Relaxed structures: Pnma Ni2Si(001) on Pcca BiGaO3(001)

3 cells of Ni2Si(001) on 2 of BiGaO3(001), with [100] along [010]; the film is strained by +4.7% and −2.4% in the plane and −0.4% along its normal. The learned potential PET-MAD placed the film on the substrate, for up to three pairs of terminations. DFT then relaxed up to 6 Å on each side of the interface, with the rest of the substrate held and the rest of the film rigid, and the same atoms of each slab alone.

The interface (16 Bi, 16 Ga, 48 Ni, 48 O and 24 Si atoms), relaxed in r2SCAN+rVV10:
152
Lattice="5.1431 0 0 0 10.8267 0 0 0 48" pbc="T T F"
O 3.397 3.028 7.166
O 3.397 8.441 7.166
Bi 4.869 4.145 8.176
Bi 4.869 9.559 8.176
Ga 2.709 2.04 8.507
Ga 2.709 7.453 8.507
O 0.915 2.176 8.824
O 0.915 7.589 8.824
O 3.631 0.543 9.095
O 3.631 5.956 9.095
O 3.619 3.261 9.792
O 3.619 8.675 9.792
O 0.881 4.848 10.287
O 0.881 10.261 10.287
Bi 5.062 1.34 10.594
Bi 5.062 6.754 10.594
Ga 2.452 4.161 10.937
Ga 2.452 9.574 10.937
O 1.88 2.678 11.95
O 3.313 5.403 12.01
O 1.88 8.091 11.95
O 3.313 10.816 12.01
Ga 2.572 1.353 13.063
Ga 2.572 6.767 13.063
Bi 0 4.06 13.328
Bi 0 9.473 13.328
O 1.187 0.512 13.949
O 3.956 2.194 13.949
O 1.187 5.926 13.949
O 3.956 7.608 13.949
O 1.187 3.219 14.957
O 3.956 4.901 14.957
O 1.187 8.632 14.957
O 3.956 10.315 14.957
Bi 0 1.353 15.578
Bi 0 6.767 15.578
Ga 2.572 4.06 15.843
Ga 2.572 9.473 15.843
O 1.854 0 16.922
O 3.289 2.707 16.922
O 1.854 5.413 16.922
O 3.289 8.12 16.922
Ga 2.572 1.353 18.002
Ga 2.572 6.767 18.002
Bi 0 4.06 18.267
Bi 0 9.473 18.267
O 3.956 0.512 18.888
O 1.187 2.194 18.888
O 3.956 5.926 18.888
O 1.187 7.608 18.888
O 3.956 3.219 19.896
O 1.187 4.901 19.896
O 3.956 8.632 19.896
O 1.187 10.315 19.896
Bi 0 1.353 20.517
Bi 0 6.767 20.517
Ga 2.572 4.06 20.782
Ga 2.572 9.473 20.782
O 1.808 8.089 21.77
O 1.907 2.655 21.857
O 3.246 5.409 21.873
O 3.252 10.772 21.94
Ga 2.568 6.825 22.921
Ga 2.7 1.425 22.974
Bi 0.026 9.456 23.137
Bi 0.059 4.108 23.224
O 4.118 7.618 23.564
O 4.172 2.132 23.828
O 1.291 5.89 23.88
O 1.591 0.483 24.145
O 1.471 8.501 24.508
O 1.354 3.27 24.771
O 4.09 4.909 24.873
O 4.237 10.169 24.952
Ga 2.458 9.907 25.107
Bi 0.127 6.827 25.46
Bi 0.188 1.539 25.648
Ga 2.615 4.226 25.806
O 2.178 6.033 26.478
O 1.825 10.344 26.774
Si 2.851 2.97 27.884
Si 2.853 6.407 27.962
Si 2.869 10.195 28.052
Ni 0.132 2.881 28.291
Ni 5.134 10.137 28.301
Ni 5.103 6.518 28.357
Ni 3.503 8.298 29.012
Ni 3.596 1.187 29.066
Ni 3.656 4.676 29.144
Si 0.776 4.709 29.415
Si 0.718 1.091 29.475
Si 0.66 8.337 29.454
Ni 2.037 2.909 30.039
Ni 1.976 6.531 30.027
Ni 1.984 10.12 30.083
Ni 4.591 2.905 30.8
Ni 4.553 6.519 30.83
Ni 4.559 10.136 30.789
Si 3.222 1.108 31.331
Si 3.213 8.324 31.306
Si 3.217 4.71 31.357
Ni 0.955 1.109 31.719
Ni 0.946 4.712 31.693
Ni 0.939 8.321 31.71
Ni 2.625 2.905 32.576
Ni 2.615 6.523 32.569
Ni 2.626 10.123 32.571
Si 0.372 2.911 32.967
Si 0.372 6.515 32.967
Si 0.366 10.125 32.956
Ni 4.154 1.103 33.531
Ni 4.154 4.711 33.531
Ni 4.154 8.32 33.531
Ni 1.582 1.104 34.221
Ni 1.582 4.713 34.221
Ni 1.582 8.322 34.221
Si 2.927 2.913 34.811
Si 2.927 6.522 34.811
Si 2.927 10.131 34.811
Ni 0.064 2.897 35.189
Ni 0.064 6.506 35.189
Ni 0.064 10.115 35.189
Ni 3.559 1.103 36.033
Ni 3.559 4.712 36.033
Ni 3.559 8.321 36.033
Si 0.684 1.095 36.414
Si 0.684 4.704 36.414
Si 0.684 8.313 36.414
Ni 2.055 2.902 36.999
Ni 2.055 6.511 36.999
Ni 2.055 10.12 36.999
Ni 4.625 2.902 37.7
Ni 4.625 6.511 37.7
Ni 4.625 10.12 37.7
Si 3.243 1.097 38.265
Si 3.243 4.706 38.265
Si 3.243 8.315 38.265
Ni 1 1.098 38.606
Ni 1 4.707 38.606
Ni 1 8.315 38.606
Ni 2.689 2.901 39.527
Ni 2.689 6.51 39.527
Ni 2.689 10.119 39.527
Si 0.433 2.9 40.087
Si 0.433 6.509 40.087
Si 0.433 10.118 40.087
Ni 4.217 1.096 40.291
Ni 4.217 4.705 40.291
Ni 4.217 8.314 40.291
Ni 1.674 1.096 40.867
Ni 1.674 4.705 40.867
Ni 1.674 8.314 40.867

The strained slab of Pnma Ni2Si(001) alone (48 Ni and 24 Si atoms), relaxed in r2SCAN+rVV10:
72
Lattice="5.1431 0 0 0 10.8267 0 0 0 25.92" pbc="T T F"
Si 2.791 2.894 6.493
Si 2.791 6.503 6.493
Si 2.791 10.112 6.493
Ni 0.107 2.895 6.832
Ni 0.107 6.503 6.832
Ni 0.107 10.112 6.832
Ni 3.592 1.09 7.597
Ni 3.592 4.699 7.597
Ni 3.592 8.308 7.597
Si 0.726 1.09 7.972
Si 0.726 4.699 7.972
Si 0.726 8.308 7.972
Ni 2.023 2.894 8.634
Ni 2.023 6.503 8.634
Ni 2.023 10.112 8.634
Ni 4.579 2.894 9.303
Ni 4.579 6.503 9.303
Ni 4.579 10.112 9.303
Si 3.226 1.09 9.855
Si 3.226 4.699 9.855
Si 3.226 8.308 9.855
Ni 0.943 1.09 10.24
Ni 0.943 4.699 10.24
Ni 0.943 8.308 10.24
Ni 2.631 2.895 11.109
Ni 2.631 6.503 11.109
Ni 2.631 10.112 11.109
Si 0.368 2.894 11.485
Si 0.368 6.503 11.485
Si 0.368 10.112 11.485
Ni 4.156 1.089 12.063
Ni 4.156 4.698 12.063
Ni 4.156 8.307 12.063
Ni 1.584 1.09 12.752
Ni 1.584 4.699 12.752
Ni 1.584 8.308 12.752
Si 2.929 2.9 13.342
Si 2.929 6.509 13.342
Si 2.929 10.117 13.342
Ni 0.066 2.884 13.72
Ni 0.066 6.493 13.72
Ni 0.066 10.101 13.72
Ni 3.561 1.09 14.565
Ni 3.561 4.699 14.565
Ni 3.561 8.307 14.565
Si 0.686 1.081 14.946
Si 0.686 4.69 14.946
Si 0.686 8.299 14.946
Ni 2.057 2.889 15.531
Ni 2.057 6.498 15.531
Ni 2.057 10.107 15.531
Ni 4.626 2.888 16.232
Ni 4.626 6.497 16.232
Ni 4.626 10.106 16.232
Si 3.245 1.083 16.796
Si 3.245 4.692 16.796
Si 3.245 8.301 16.796
Ni 1.001 1.084 17.138
Ni 1.001 4.693 17.138
Ni 1.001 8.302 17.138
Ni 2.691 2.887 18.059
Ni 2.691 6.496 18.059
Ni 2.691 10.105 18.059
Si 0.434 2.887 18.618
Si 0.434 6.496 18.618
Si 0.434 10.105 18.618
Ni 4.219 1.083 18.823
Ni 4.219 4.691 18.823
Ni 4.219 8.3 18.823
Ni 1.675 1.083 19.399
Ni 1.675 4.692 19.399
Ni 1.675 8.301 19.399

The interface (16 Bi, 16 Ga, 48 Ni, 48 O and 24 Si atoms), relaxed in r2SCAN+rVV10:
152
Lattice="5.1431 0 0 0 10.8267 0 0 0 48" pbc="T T F"
O 3.397 3.028 7.243
O 3.397 8.441 7.243
Bi 4.869 4.145 8.253
Bi 4.869 9.559 8.253
Ga 2.709 2.04 8.584
Ga 2.709 7.453 8.584
O 0.915 2.176 8.9
O 0.915 7.589 8.9
O 3.631 0.543 9.172
O 3.631 5.956 9.172
O 3.619 3.261 9.868
O 3.619 8.675 9.868
O 0.881 4.848 10.364
O 0.881 10.261 10.364
Bi 5.062 1.34 10.671
Bi 5.062 6.754 10.671
Ga 2.452 4.161 11.013
Ga 2.452 9.574 11.013
O 1.88 2.678 12.027
O 1.88 8.091 12.027
O 3.313 5.403 12.087
O 3.313 10.816 12.087
Ga 2.572 1.353 13.139
Ga 2.572 6.767 13.139
Bi 0 4.06 13.405
Bi 0 9.473 13.405
O 1.187 0.512 14.026
O 3.956 2.194 14.026
O 1.187 5.926 14.026
O 3.956 7.608 14.026
O 1.187 3.219 15.033
O 3.956 4.901 15.033
O 1.187 8.632 15.033
O 3.956 10.315 15.033
Bi 0 1.353 15.655
Bi 0 6.767 15.655
Ga 2.572 4.06 15.92
Ga 2.572 9.473 15.92
O 1.854 0 16.999
O 3.289 2.707 16.999
O 1.854 5.413 16.999
O 3.289 8.12 16.999
Ga 2.572 1.353 18.078
Ga 2.572 6.767 18.078
Bi 0 4.06 18.343
Bi 0 9.473 18.343
O 3.956 0.512 18.965
O 1.187 2.194 18.965
O 3.956 5.926 18.965
O 1.187 7.608 18.965
O 3.956 3.219 19.972
O 1.187 4.901 19.972
O 3.956 8.632 19.972
O 1.187 10.315 19.972
Bi 0 1.353 20.594
Bi 0 6.767 20.594
Ga 2.572 4.06 20.859
Ga 2.572 9.473 20.859
O 3.358 0.055 21.822
O 3.292 5.471 21.897
O 1.978 2.728 22.017
O 1.941 8.219 22.086
Ga 2.53 1.22 23.041
Ga 2.409 6.636 23
Bi 4.956 9.485 23.1
O 0.868 0.457 23.344
Bi 5.107 3.764 23.362
O 0.846 5.887 23.64
O 3.673 2.14 24.202
O 3.318 7.472 24.42
O 3.485 10.343 24.536
O 3.812 4.72 24.817
O 0.681 8.692 24.912
O 1.094 3.042 25.063
Ga 2.447 8.986 25.14
Bi 4.958 6.491 25.505
Bi 4.95 1.118 25.732
Ga 2.763 3.499 25.854
O 2.241 5.273 26.846
O 2.505 8.974 26.989
Ni 3.776 2.251 27.741
Ni 4.052 5.216 27.917
Ni 4.24 9.098 27.87
Si 1.306 5.361 28.195
Si 1.33 9.075 28.163
Si 1.679 1.917 28.294
Ni 0.281 0.192 28.87
Ni 0.263 7.215 28.948
Ni 0.269 3.559 29.003
Ni 2.793 0.063 29.459
Ni 2.803 7.239 29.528
Ni 2.767 3.677 29.616
Si 4.115 1.844 30.063
Si 4.149 5.472 30.116
Si 4.122 9.065 30.074
Ni 1.345 9.082 30.448
Ni 1.311 5.464 30.509
Ni 1.284 1.839 30.556
Ni 4.756 0.028 31.325
Ni 4.738 3.658 31.372
Ni 4.771 7.285 31.361
Si 1.903 0.037 31.716
Si 1.903 7.28 31.713
Si 1.854 3.655 31.76
Ni 3.241 1.845 32.311
Ni 3.234 5.467 32.322
Ni 3.252 9.074 32.325
Ni 0.659 1.846 33.047
Ni 0.666 5.468 33.031
Ni 0.68 9.075 33.013
Si 4.475 0.044 33.592
Si 4.475 3.653 33.592
Si 4.475 7.262 33.592
Ni 2.195 0.06 33.97
Ni 2.195 3.669 33.97
Ni 2.195 7.278 33.97
Ni 3.85 1.862 34.83
Ni 3.85 5.471 34.83
Ni 3.85 9.079 34.83
Si 1.569 1.878 35.207
Si 1.569 5.487 35.207
Si 1.569 9.096 35.207
Ni 0.226 0.069 35.796
Ni 0.226 3.678 35.796
Ni 0.226 7.287 35.796
Ni 2.802 0.068 36.452
Ni 2.802 3.677 36.452
Ni 2.802 7.286 36.452
Si 4.118 1.873 37.097
Si 4.118 5.482 37.097
Si 4.118 9.091 37.097
Ni 1.288 1.873 37.433
Ni 1.288 5.482 37.433
Ni 1.288 9.091 37.433
Ni 4.766 0.068 38.281
Ni 4.766 3.677 38.281
Ni 4.766 7.286 38.281
Si 1.961 0.069 38.641
Si 1.961 3.678 38.641
Si 1.961 7.287 38.641
Ni 3.311 1.873 39.41
Ni 3.311 5.482 39.41
Ni 3.311 9.091 39.41
Ni 0.682 1.874 39.866
Ni 0.682 5.483 39.866
Ni 0.682 9.092 39.866
Si 4.519 0.069 40.564
Si 4.519 3.678 40.564
Si 4.519 7.287 40.564
Ni 2.183 0.068 40.783
Ni 2.183 3.677 40.783
Ni 2.183 7.286 40.783

The strained slab of Pnma Ni2Si(001) alone (48 Ni and 24 Si atoms), relaxed in r2SCAN+rVV10:
72
Lattice="5.1431 0 0 0 10.8267 0 0 0 25.92" pbc="T T F"
Ni 3.773 1.836 6.571
Ni 3.773 5.446 6.571
Ni 3.773 9.056 6.571
Si 1.453 1.837 6.816
Si 1.453 5.446 6.815
Si 1.454 9.055 6.816
Ni 0.139 0.033 7.458
Ni 0.138 3.642 7.458
Ni 0.138 7.251 7.458
Ni 2.656 0.032 7.956
Ni 2.655 3.641 7.952
Ni 2.655 7.25 7.952
Si 4.051 1.837 8.71
Si 4.051 5.446 8.71
Si 4.051 9.054 8.71
Ni 1.234 1.837 9.092
Ni 1.235 5.446 9.092
Ni 1.234 9.055 9.092
Ni 4.718 0.032 9.911
Ni 4.718 3.642 9.911
Ni 4.718 7.25 9.911
Si 1.866 0.033 10.284
Si 1.867 3.642 10.284
Si 1.867 7.251 10.284
Ni 3.195 1.838 10.884
Ni 3.195 5.447 10.884
Ni 3.195 9.056 10.884
Ni 0.629 1.836 11.593
Ni 0.629 5.445 11.593
Ni 0.629 9.054 11.593
Si 4.439 0.027 12.154
Si 4.439 3.636 12.154
Si 4.439 7.245 12.154
Ni 2.159 0.043 12.532
Ni 2.159 3.652 12.532
Ni 2.159 7.26 12.532
Ni 3.814 1.845 13.392
Ni 3.814 5.453 13.392
Ni 3.814 9.062 13.392
Si 1.534 1.861 13.769
Si 1.534 5.47 13.769
Si 1.534 9.079 13.769
Ni 0.191 0.052 14.358
Ni 0.191 3.661 14.358
Ni 0.191 7.27 14.358
Ni 2.766 0.051 15.014
Ni 2.766 3.66 15.014
Ni 2.766 7.269 15.014
Si 4.082 1.856 15.659
Si 4.082 5.465 15.659
Si 4.082 9.074 15.659
Ni 1.252 1.856 15.995
Ni 1.252 5.465 15.995
Ni 1.252 9.074 15.995
Ni 4.731 0.051 16.843
Ni 4.731 3.66 16.843
Ni 4.731 7.269 16.843
Si 1.925 0.052 17.203
Si 1.925 3.661 17.203
Si 1.925 7.27 17.203
Ni 3.275 1.856 17.972
Ni 3.275 5.465 17.972
Ni 3.275 9.074 17.972
Ni 0.646 1.857 18.428
Ni 0.646 5.466 18.428
Ni 0.646 9.075 18.428
Si 4.484 0.052 19.126
Si 4.484 3.661 19.126
Si 4.484 7.27 19.126
Ni 2.147 0.051 19.345
Ni 2.147 3.66 19.345
Ni 2.147 7.269 19.345

The interface (16 Bi, 16 Ga, 48 Ni, 48 O and 24 Si atoms), relaxed in r2SCAN+rVV10:
152
Lattice="5.1431 0 0 0 10.8267 0 0 0 48" pbc="T T F"
O 3.397 3.028 7.406
O 3.397 8.441 7.406
Bi 4.869 4.145 8.416
Bi 4.869 9.559 8.416
Ga 2.709 2.04 8.747
Ga 2.709 7.453 8.747
O 0.915 2.176 9.063
O 0.915 7.589 9.063
O 3.631 0.543 9.335
O 3.631 5.956 9.335
O 3.619 3.261 10.032
O 3.619 8.675 10.032
O 0.881 4.848 10.527
O 0.881 10.261 10.527
Bi 5.062 1.34 10.834
Bi 5.062 6.754 10.834
Ga 2.452 4.161 11.176
Ga 2.452 9.574 11.176
O 1.88 2.678 12.19
O 3.313 5.403 12.25
O 1.88 8.091 12.19
O 3.313 10.816 12.25
Ga 2.572 1.353 13.303
Ga 2.572 6.767 13.303
Bi 0 4.06 13.568
Bi 0 9.473 13.568
O 1.187 0.512 14.189
O 3.956 2.194 14.189
O 1.187 5.926 14.189
O 3.956 7.608 14.189
O 1.187 3.219 15.197
O 3.956 4.901 15.197
O 1.187 8.632 15.197
O 3.956 10.315 15.197
Bi 0 1.353 15.818
Bi 0 6.767 15.818
Ga 2.572 4.06 16.083
Ga 2.572 9.473 16.083
O 1.854 0 17.162
O 3.289 2.707 17.162
O 1.854 5.413 17.162
O 3.289 8.12 17.162
Ga 2.572 1.353 18.241
Ga 2.572 6.767 18.241
Bi 0 4.06 18.507
Bi 0 9.473 18.507
O 3.956 0.512 19.128
O 1.187 2.194 19.128
O 3.956 5.926 19.128
O 1.187 7.608 19.128
O 3.956 3.219 20.136
O 1.187 4.901 20.136
O 3.956 8.632 20.136
O 1.187 10.315 20.136
Bi 0 1.353 20.757
Bi 0 6.767 20.757
Ga 2.572 4.06 21.022
Ga 2.572 9.473 21.022
O 3.285 0.025 22.095
O 1.926 2.708 22.128
O 3.303 5.446 22.053
O 1.914 8.121 22.122
Ga 2.477 1.275 23.215
Ga 2.481 6.666 23.181
Bi 5.038 3.964 23.405
Bi 5.066 9.398 23.413
O 0.887 0.532 23.836
O 0.886 5.925 23.782
O 3.576 7.641 24.346
O 3.551 2.248 24.405
O 3.696 4.89 24.789
O 3.714 10.264 24.852
O 0.961 3.206 25.131
O 0.984 8.58 25.126
Bi 4.998 1.187 25.734
Ga 2.703 3.582 25.734
Bi 5.027 6.55 25.716
Ga 2.746 8.877 25.673
O 2.061 6.045 26.642
O 2.123 0.859 26.677
Ni 3.148 7.373 27.642
Ni 3.144 10.386 27.735
Ni 3.184 3.462 28.041
Si 1.911 1.625 28.135
Si 1.863 5.279 28.101
Si 1.691 8.87 28.323
Ni 4.714 1.637 28.645
Ni 4.701 5.283 28.652
Ni 4.685 8.862 28.695
Ni 1.16 3.456 29.34
Ni 1.175 7.028 29.476
Ni 1.167 10.709 29.483
Si 4.052 7.046 29.831
Si 4.071 10.693 29.845
Si 4.224 3.457 29.986
Ni 2.714 1.71 30.387
Ni 2.707 5.202 30.374
Ni 2.711 8.871 30.453
Ni 0.148 1.637 31.192
Ni 0.147 5.281 31.187
Ni 0.153 8.87 31.197
Si 1.493 3.459 31.649
Si 1.521 7.063 31.706
Si 1.52 10.678 31.71
Ni 3.748 3.46 32.133
Ni 3.762 7.064 32.076
Ni 3.76 10.68 32.081
Ni 2.089 1.662 32.947
Ni 2.089 5.255 32.946
Ni 2.097 8.869 32.963
Si 4.358 1.655 33.326
Si 4.358 5.263 33.326
Si 4.358 8.872 33.326
Ni 0.558 3.454 33.915
Ni 0.558 7.063 33.915
Ni 0.558 10.672 33.915
Ni 3.131 3.457 34.607
Ni 3.131 7.065 34.607
Ni 3.131 10.674 34.607
Si 1.788 1.656 35.196
Si 1.788 5.265 35.196
Si 1.788 8.874 35.196
Ni 4.649 1.639 35.573
Ni 4.649 5.248 35.573
Ni 4.649 8.857 35.573
Ni 1.161 3.454 36.415
Ni 1.161 7.063 36.415
Ni 1.161 10.672 36.415
Si 4.039 3.448 36.828
Si 4.039 7.056 36.828
Si 4.039 10.665 36.828
Ni 2.68 1.645 37.385
Ni 2.68 5.254 37.385
Ni 2.68 8.863 37.385
Ni 0.094 1.646 38.048
Ni 0.094 5.255 38.048
Ni 0.094 8.864 38.048
Si 1.504 3.451 38.632
Si 1.504 7.06 38.632
Si 1.504 10.669 38.632
Ni 3.698 3.451 39.085
Ni 3.698 7.06 39.085
Ni 3.698 10.669 39.085
Ni 2.085 1.647 39.9
Ni 2.085 5.256 39.9
Ni 2.085 8.865 39.9
Si 4.37 1.648 40.314
Si 4.37 5.257 40.314
Si 4.37 8.866 40.314
Ni 0.51 3.453 40.614
Ni 0.51 7.062 40.614
Ni 0.51 10.671 40.614

The strained slab of Pnma Ni2Si(001) alone (48 Ni and 24 Si atoms), relaxed in r2SCAN+rVV10:
72
Lattice="5.1431 0 0 0 10.8267 0 0 0 25.92" pbc="T T F"
Ni 3.172 3.468 6.589
Ni 3.172 7.077 6.589
Ni 3.172 10.686 6.589
Si 1.885 1.663 6.891
Si 1.885 5.272 6.891
Si 1.885 8.881 6.891
Ni 4.746 1.663 7.335
Ni 4.746 5.272 7.335
Ni 4.746 8.881 7.335
Ni 1.205 3.468 8.132
Ni 1.205 7.077 8.132
Ni 1.205 10.685 8.132
Si 4.14 3.468 8.578
Si 4.14 7.077 8.578
Si 4.14 10.685 8.578
Ni 2.731 1.663 9.158
Ni 2.731 5.272 9.158
Ni 2.731 8.881 9.158
Ni 0.178 1.663 9.849
Ni 0.178 5.272 9.849
Ni 0.178 8.881 9.849
Si 1.55 3.467 10.388
Si 1.55 7.076 10.388
Si 1.55 10.685 10.388
Ni 3.809 3.468 10.799
Ni 3.809 7.077 10.799
Ni 3.809 10.686 10.799
Ni 2.136 1.662 11.653
Ni 2.136 5.271 11.653
Ni 2.136 8.88 11.653
Si 4.411 1.664 12.026
Si 4.411 5.272 12.026
Si 4.411 8.881 12.026
Ni 0.611 3.463 12.614
Ni 0.611 7.072 12.614
Ni 0.611 10.681 12.614
Ni 3.185 3.466 13.306
Ni 3.185 7.074 13.306
Ni 3.185 10.683 13.306
Si 1.842 1.665 13.896
Si 1.842 5.274 13.896
Si 1.842 8.883 13.896
Ni 4.702 1.648 14.272
Ni 4.702 5.257 14.272
Ni 4.702 8.866 14.272
Ni 1.214 3.463 15.115
Ni 1.214 7.072 15.115
Ni 1.214 10.681 15.115
Si 4.093 3.457 15.527
Si 4.093 7.066 15.527
Si 4.093 10.674 15.527
Ni 2.733 1.655 16.085
Ni 2.733 5.263 16.085
Ni 2.733 8.872 16.085
Ni 0.148 1.655 16.748
Ni 0.148 5.264 16.748
Ni 0.148 8.873 16.748
Si 1.558 3.46 17.331
Si 1.558 7.069 17.331
Si 1.558 10.678 17.331
Ni 3.752 3.46 17.784
Ni 3.752 7.069 17.784
Ni 3.752 10.678 17.784
Ni 2.139 1.656 18.599
Ni 2.139 5.265 18.599
Ni 2.139 8.874 18.599
Si 4.423 1.657 19.014
Si 4.423 5.266 19.014
Si 4.423 8.875 19.014
Ni 0.563 3.462 19.313
Ni 0.563 7.071 19.313
Ni 0.563 10.68 19.313
